Relaxed structures: Fm-3m Al(100) on Fm-3m ScAs(100)

17 cells of Al(100) on 9 of ScAs(100), with [053] along [011]; the film is strained by +0.1% and +0.1% in the plane and +0.1% along its normal. The learned potential PET-MAD placed the film on the substrate, for up to three pairs of terminations. DFT then relaxed up to 6 Å on each side of the interface, with the rest of the substrate held and the rest of the film rigid, and the same atoms of each slab alone.

The interface (Al102As45Sc45), relaxed in r2SCAN+rVV10:
192
Lattice="11.6041 0 0 0 11.6041 0 0 0 38.4" pbc="T T F"
As 1.936 1.936 7.42
As 5.804 1.936 7.42
As 9.672 1.936 7.42
As 1.936 5.804 7.42
As 5.804 5.804 7.42
As 9.672 5.804 7.42
As 1.936 9.672 7.42
As 5.804 9.672 7.42
As 9.672 9.672 7.42
Sc 3.866 0.005 7.6
Sc 7.734 0.005 7.6
Sc 11.602 0.005 7.6
Sc 3.866 3.873 7.6
Sc 7.734 3.873 7.6
Sc 11.602 3.873 7.6
Sc 3.866 7.741 7.6
Sc 7.734 7.741 7.6
Sc 11.602 7.741 7.6
As 3.867 0.001 10.239
As 7.735 0.001 10.239
As 11.603 0.001 10.239
Sc 1.934 1.936 10.218
Sc 5.802 1.936 10.218
Sc 9.671 1.936 10.218
As 3.867 3.869 10.239
As 7.735 3.869 10.239
As 11.603 3.869 10.239
Sc 1.934 5.804 10.218
Sc 5.802 5.804 10.218
Sc 9.671 5.804 10.218
As 3.867 7.737 10.239
As 7.735 7.737 10.239
As 11.603 7.737 10.239
Sc 1.934 9.672 10.218
Sc 5.802 9.672 10.218
Sc 9.671 9.672 10.218
Sc 0 0 12.957
Sc 3.868 0 12.957
Sc 7.736 0 12.957
As 1.934 1.934 12.957
As 5.802 1.934 12.957
As 9.67 1.934 12.957
Sc 0 3.868 12.957
Sc 3.868 3.868 12.957
Sc 7.736 3.868 12.957
As 1.934 5.802 12.957
As 5.802 5.802 12.957
As 9.67 5.802 12.957
Sc 0 7.736 12.957
Sc 3.868 7.736 12.957
Sc 7.736 7.736 12.957
As 1.934 9.67 12.957
As 5.802 9.67 12.957
As 9.67 9.67 12.957
Sc 5.808 1.926 15.639
As 3.867 3.868 15.636
Sc 1.929 5.81 15.643
As 11.601 -0.001 15.692
Sc 1.936 1.931 15.676
Sc 9.662 1.937 15.673
As 0.001 3.863 15.671
As 7.734 3.873 15.67
Sc 5.798 5.802 15.677
Sc 9.677 5.798 15.676
As 3.872 7.744 15.666
As 7.738 7.735 15.697
As 11.598 7.738 15.698
Sc 1.926 9.662 15.673
Sc 5.809 9.676 15.676
Sc 9.671 9.668 15.689
As 3.864 11.595 15.66
As 7.742 11.599 15.693
Sc 3.865 3.863 18.239
Sc 0.011 0.015 18.329
Sc 3.877 0.009 18.283
Sc 0.032 3.857 18.306
Sc 7.701 3.871 18.308
Sc 3.857 7.73 18.294
Sc 7.725 7.719 18.336
Sc 7.729 0.046 18.36
As 5.779 1.95 18.398
As 1.956 5.78 18.409
Sc 0.011 7.691 18.373
As 1.969 1.928 18.529
As 9.68 1.965 18.494
As 5.762 5.801 18.534
As 9.658 5.766 18.504
As 1.94 9.668 18.52
As 5.8 9.679 18.533
As 9.671 9.67 18.555
Al 3.897 9.708 20.823
Al 5.94 1.469 20.882
Al 8.635 2.228 20.905
Al 2.548 3.557 20.948
Al 5.248 4.257 20.926
Al 10.769 5.599 20.902
Al 1.863 6.352 20.886
Al 10.014 8.321 20.931
Al 9.384 11.095 20.915
Al 1.096 9.025 20.953
Al 6.694 10.394 20.962
Al 3.206 0.78 21.062
Al 11.416 2.904 21.099
Al 7.988 4.926 21.068
Al 4.586 7.031 21.073
Al 0.447 0.164 21.209
Al 7.34 7.652 21.22
Al 7.651 0.509 22.999
Al 10.327 1.181 23.002
Al 1.524 1.894 23.011
Al 4.253 2.539 22.952
Al 6.951 3.2 22.976
Al 9.695 3.912 22.982
Al 0.843 4.625 22.98
Al 3.546 5.274 22.954
Al 6.274 5.916 23.008
Al 9.072 6.634 23.003
Al 0.144 7.312 23.006
Al 2.845 8.017 22.973
Al 5.568 8.719 22.988
Al 8.352 9.414 22.993
Al 11.046 10.011 22.993
Al 2.223 10.702 22.984
Al 4.948 11.405 22.969
Al 0.487 0.154 25.034
Al 3.218 0.835 25.025
Al 5.937 1.512 24.98
Al 8.658 2.215 25.009
Al 11.408 2.88 25.038
Al 2.537 3.577 25.025
Al 5.257 4.239 25.021
Al 7.989 4.939 25.037
Al 10.74 5.603 25.012
Al 1.86 6.306 24.984
Al 4.579 6.983 25.026
Al 7.308 7.664 25.034
Al 10.034 8.334 25.025
Al 1.157 9.027 25.008
Al 3.896 9.711 25.022
Al 6.636 10.396 25.01
Al 9.364 11.088 25.026
Al 7.652 0.496 27.03
Al 10.382 1.179 27.03
Al 1.508 1.861 27.03
Al 4.239 2.544 27.03
Al 6.969 3.227 27.03
Al 9.699 3.909 27.03
Al 0.826 4.592 27.03
Al 3.556 5.274 27.03
Al 6.286 5.957 27.03
Al 9.017 6.639 27.03
Al 0.143 7.322 27.03
Al 2.873 8.005 27.03
Al 5.604 8.687 27.03
Al 8.334 9.37 27.03
Al 11.064 10.052 27.03
Al 2.191 10.735 27.03
Al 4.921 11.418 27.03
Al 0.481 0.153 29.042
Al 3.212 0.836 29.042
Al 5.942 1.519 29.042
Al 8.672 2.201 29.042
Al 11.403 2.884 29.042
Al 2.529 3.567 29.042
Al 5.259 4.249 29.042
Al 7.99 4.932 29.042
Al 10.72 5.614 29.042
Al 1.846 6.297 29.042
Al 4.577 6.979 29.042
Al 7.307 7.662 29.042
Al 10.037 8.345 29.042
Al 1.164 9.027 29.042
Al 3.894 9.71 29.042
Al 6.625 10.392 29.042
Al 9.355 11.075 29.042
Al 7.649 0.494 31.071
Al 10.379 1.177 31.071
Al 1.506 1.859 31.071
Al 4.236 2.542 31.071
Al 6.966 3.224 31.071
Al 9.697 3.907 31.071
Al 0.823 4.59 31.071
Al 3.553 5.272 31.071
Al 6.284 5.955 31.071
Al 9.014 6.637 31.071
Al 0.14 7.32 31.071
Al 2.871 8.002 31.071
Al 5.601 8.685 31.071
Al 8.331 9.368 31.071
Al 11.062 10.05 31.071
Al 2.188 10.733 31.071
Al 4.918 11.415 31.071

The strained slab of Fm-3m Al(100) alone (Al102), relaxed in r2SCAN+rVV10:
102
Lattice="11.6041 0 0 0 11.6041 0 0 0 24" pbc="T T F"
Al 0.489 0.157 6.879
Al 3.219 0.84 6.879
Al 5.949 1.522 6.879
Al 8.68 2.205 6.879
Al 11.41 2.888 6.879
Al 2.536 3.57 6.879
Al 5.267 4.253 6.879
Al 7.997 4.935 6.879
Al 10.727 5.618 6.879
Al 1.854 6.301 6.879
Al 4.584 6.983 6.879
Al 7.315 7.666 6.879
Al 10.045 8.348 6.879
Al 1.171 9.031 6.879
Al 3.902 9.714 6.879
Al 6.632 10.396 6.879
Al 9.362 11.079 6.879
Al 7.656 0.499 8.954
Al 10.386 1.181 8.954
Al 1.513 1.864 8.954
Al 4.243 2.546 8.954
Al 6.973 3.229 8.954
Al 9.704 3.912 8.954
Al 0.83 4.594 8.954
Al 3.56 5.277 8.954
Al 6.291 5.959 8.954
Al 9.021 6.642 8.954
Al 0.147 7.324 8.954
Al 2.878 8.007 8.954
Al 5.608 8.69 8.954
Al 8.338 9.372 8.954
Al 11.069 10.055 8.954
Al 2.195 10.737 8.954
Al 4.926 11.42 8.954
Al 0.489 0.157 11.016
Al 3.219 0.84 11.016
Al 5.95 1.522 11.016
Al 8.68 2.205 11.016
Al 11.411 2.888 11.016
Al 2.537 3.57 11.016
Al 5.267 4.253 11.016
Al 7.998 4.935 11.016
Al 10.728 5.618 11.016
Al 1.854 6.301 11.016
Al 4.585 6.983 11.016
Al 7.315 7.666 11.016
Al 10.045 8.348 11.016
Al 1.172 9.031 11.016
Al 3.902 9.714 11.016
Al 6.632 10.396 11.016
Al 9.363 11.079 11.016
Al 7.657 0.499 13.01
Al 10.387 1.181 13.01
Al 1.513 1.864 13.01
Al 4.244 2.546 13.01
Al 6.974 3.229 13.01
Al 9.705 3.912 13.01
Al 0.831 4.594 13.01
Al 3.561 5.277 13.01
Al 6.292 5.959 13.01
Al 9.022 6.642 13.01
Al 0.148 7.324 13.01
Al 2.879 8.007 13.01
Al 5.609 8.69 13.01
Al 8.339 9.372 13.01
Al 11.07 10.055 13.01
Al 2.196 10.738 13.01
Al 4.926 11.42 13.01
Al 0.486 0.156 15.022
Al 3.217 0.839 15.022
Al 5.947 1.521 15.022
Al 8.678 2.204 15.022
Al 11.408 2.886 15.022
Al 2.534 3.569 15.022
Al 5.265 4.252 15.022
Al 7.995 4.934 15.022
Al 10.725 5.617 15.022
Al 1.852 6.299 15.022
Al 4.582 6.982 15.022
Al 7.312 7.665 15.022
Al 10.043 8.347 15.022
Al 1.169 9.03 15.022
Al 3.899 9.712 15.022
Al 6.63 10.395 15.022
Al 9.36 11.078 15.022
Al 7.654 0.496 17.051
Al 10.384 1.179 17.051
Al 1.511 1.862 17.051
Al 4.241 2.544 17.051
Al 6.971 3.227 17.051
Al 9.702 3.909 17.051
Al 0.828 4.592 17.051
Al 3.558 5.275 17.051
Al 6.289 5.957 17.051
Al 9.019 6.64 17.051
Al 0.146 7.322 17.051
Al 2.876 8.005 17.051
Al 5.606 8.688 17.051
Al 8.337 9.37 17.051
Al 11.067 10.053 17.051
Al 2.193 10.735 17.051
Al 4.924 11.418 17.051
